Relaxed surfaces of Gd2O3 (C2/m)

Miller indices refer to the conventional cell with roughly a = 14.1 Å, b = 3.6 Å, c = 8.8 Å, beta = 100.1°. A slab's termination, or an adsorbate's site, needn't be the most stable one. Unless it was free, the lattice is the bulk crystal's, which may come from another functional.

A (20-1) slab (12 Gd and 18 O atoms), relaxed in r2SCAN:
30
Lattice="3.563 0 0 1.7815 10.239 0 0 0 26.0767" pbc="T T F"
O 3.563 4.246 7.769
O 1.782 7.656 7.797
Gd 1.782 5.407 8.406
Gd 3.563 8.665 8.618
O 1.782 0.846 8.712
Gd 3.563 2.244 8.879
O 1.782 3.69 9.951
O 3.563 6.522 10.015
O 1.782 9.263 10.262
O 3.563 1.783 11.211
Gd 1.782 0.333 11.365
Gd 3.563 4.128 11.506
Gd 1.782 7.37 11.506
O 1.782 5.316 12.349
O 3.563 8.396 12.464
O 1.782 0.652 13.612
O 3.563 3.732 13.728
Gd 3.563 1.677 14.57
Gd 1.782 4.919 14.57
Gd 3.563 8.715 14.712
O 1.782 7.265 14.866
O 1.782 10.023 15.814
O 1.782 2.523 16.062
O 3.563 5.357 16.126
Gd 1.782 6.803 17.198
O 3.563 8.201 17.366
Gd 1.782 0.382 17.459
Gd 3.563 3.64 17.67
O 3.563 1.39 18.28
O 1.782 4.8 18.308

A (401) slab (24 Gd and 36 O atoms), relaxed in r2SCAN:
60
Lattice="3.563 0 0 -1.7815 19.9958 0 0 0 27.2135" pbc="T T F"
O 0 14.254 8.032
O 0 0.75 8.19
O 1.782 7.681 8.488
O 0 11.231 8.484
Gd 1.782 13.022 8.648
Gd 0 6.436 8.937
Gd 0 19.753 9.004
O 1.782 4.642 9.085
Gd 0 2.853 9.237
Gd 1.782 9.823 9.233
Gd 0 16.041 9.326
O 1.782 17.77 9.364
O 1.782 1.763 9.983
O 1.782 14.868 10.005
O 0 9.241 10.578
O 1.782 11.947 10.813
O 0 6.208 11.079
O 0 19.406 11.328
O 0 3.306 11.458
Gd 1.782 4.881 11.79
Gd 1.782 18.084 11.757
O 0 16.381 11.872
Gd 0 11.23 12.014
Gd 1.782 1.607 12.234
Gd 1.782 14.513 12.182
Gd 0 7.988 12.497
O 1.782 9.576 12.824
O 0 13.381 12.811
O 1.782 6.679 13.219
O 0 1.034 13.478
O 1.782 3.598 13.735
O 1.782 17.949 13.995
O 0 11.247 14.404
O 1.782 15.052 14.39
Gd 0 16.64 14.716
Gd 0 3.026 14.979
Gd 1.782 10.114 15.031
Gd 0 13.398 15.199
O 0 8.246 15.343
Gd 1.782 19.747 15.422
Gd 1.782 6.543 15.455
O 1.782 1.324 15.756
O 0 5.221 15.885
O 0 18.42 16.134
O 1.782 12.682 16.401
O 0 15.388 16.636
O 0 2.868 17.23
O 1.782 9.759 17.208
O 1.782 6.858 17.85
Gd 0 8.587 17.886
Gd 1.782 1.779 17.976
Gd 1.782 14.805 17.98
O 1.782 19.985 18.13
Gd 0 4.874 18.209
Gd 0 18.191 18.276
Gd 1.782 11.605 18.564
O 0 13.397 18.73
O 1.782 16.947 18.726
O 1.782 3.882 19.023
O 0 10.374 19.182

A (40-1) slab (18 Gd and 27 O atoms), relaxed in r2SCAN:
45
Lattice="3.563 0 0 1.7815 17.6959 0 0 0 25.3954" pbc="T T F"
O 3.563 5.156 7.802
Gd 1.782 6.41 8.219
Gd 1.782 15.957 8.189
O 3.563 17.144 8.218
O 1.782 11.067 8.646
O 1.782 13.927 8.904
O 3.563 7.808 9.222
Gd 3.563 12.323 9.199
Gd 3.563 3.674 9.552
O 1.782 2.373 9.853
O 1.782 5.354 10.058
Gd 1.782 9.389 10.062
O 1.782 16.515 10.264
Gd 1.782 0.198 10.512
O 3.563 10.553 10.872
O 3.563 13.333 11.239
Gd 3.563 6.402 11.418
Gd 1.782 14.666 11.596
O 1.782 7.775 11.745
O 3.563 4.072 11.841
O 3.563 1.148 11.882
Gd 1.782 2.84 12.546
O 3.563 16.103 12.697
Gd 3.563 11.669 12.849
O 1.782 13.362 13.513
O 3.563 6.735 13.649
O 1.782 10.438 13.554
Gd 1.782 17.54 13.799
Gd 1.782 8.109 13.976
O 1.782 1.176 14.157
O 1.782 3.957 14.522
Gd 3.563 14.312 14.882
O 1.782 15.692 15.131
Gd 3.563 5.121 15.331
O 3.563 9.156 15.337
O 3.563 12.138 15.544
Gd 1.782 10.836 15.843
Gd 1.782 2.188 16.196
O 1.782 6.702 16.172
O 3.563 0.585 16.493
O 3.563 3.445 16.75
Gd 3.563 8.1 17.175
O 3.563 15.064 17.177
Gd 1.782 16.25 17.206
O 1.782 9.354 17.593
